CaSb2F12 (P-1)

The starting structure is a guess, made by putting other elements into another crystal's structure, and relaxing or resizing it with learned potentials.

HSE06+D3: hybrid DFT (VASP), gave the structure
r2SCAN+D3(BJ): meta-GGA DFT (our DFT code), relaxed for itself
HISS+SOC: hybrid DFT (our DFT code), at the HSE06+D3 geometry

Computing times, on virtual CPUs of a shared AMD EPYC server
Method | k-points | One run
HSE06+D3 (VASP) | 3×3×2 | not given
r2SCAN+D3(BJ) (our DFT code) | 6×6×3 | 2.1 min on 1 CPU
MS1 (VASP) | 6×6×3 | not given
r2SCAN+rVV10 (our DFT code) | 6×6×3 | 63 s on 1 CPU
HISS+SOC (our DFT code) | 3×3×2 | 2.7 min on 4 CPUs
One run is the wall time to compute the 15-atom cell from scratch, at fixed geometry with those k-points, plus any analysis of its bands, orbitals and charges, which differs between methods. Semilocal runs correct the energies, forces and stresses of HSE06+D3 (VASP) for a coarse k-mesh, and a single run's time leaves them out.

HSE06+D3 (VASP): In tests on layered crystals, this functional mostly had a layer's own lattice within 1%, but put the layers 2 to 3% too far apart. HISS is a doubly range-separated hybrid on PBE, with exact exchange only at middle range. The HSE06+D3 k-mesh is coarse, which can put its gap about 0.05 eV off.

The crystal is triclinic (P-1). Its primitive cell in extended XYZ format, in Å:
15
Lattice="5.3212 -0.0338 0.0001 -2.6443 5.1839 -0.0324 -0.0453 -2.7529 8.4708" pbc="T T T"
F -1.039 2.99 2.445
F 3.67 -0.593 5.993
F -0.851 2.006 5.357
F 3.483 0.391 3.081
F -0.88 1.184 7.83
F 3.512 1.213 0.608
F 0.605 -0.924 7.272
F 2.027 3.321 1.167
F 0.774 -0.14 4.674
F 1.858 2.538 3.765
F 1.194 0.904 1.713
F 1.437 1.493 6.726
Ca 0 0 0
Sb -0.119 0.495 6.17
Sb 2.75 1.902 2.268

Ca has 6 F at 2.28 Å; Sb has 6 F at 1.85 to 1.95 Å.

At 0 K, rVV10 in our DFT code finds no imaginary vibration at the zone centre.

Band gap (eV): HSE06+D3 gives 7.39, r2SCAN+D3(BJ) gives 5.99, HISS+SOC gives 8.72
Formation energy (eV/atom): r2SCAN+D3(BJ) gives −2.861
Volume per atom (Å³): HSE06+D3 gives 15.50, r2SCAN+D3(BJ) gives 14.52
Harmonic-mean electron mass (m_e): r2SCAN+D3(BJ) gives 0.870

In HSE06+D3 the gap is nearly direct; the valence edge is mainly F p; the conduction edge is mainly Sb s and F p. Local-orbital LDA in the program SIESTA disagrees on the volume per atom, giving 13.24 Å³.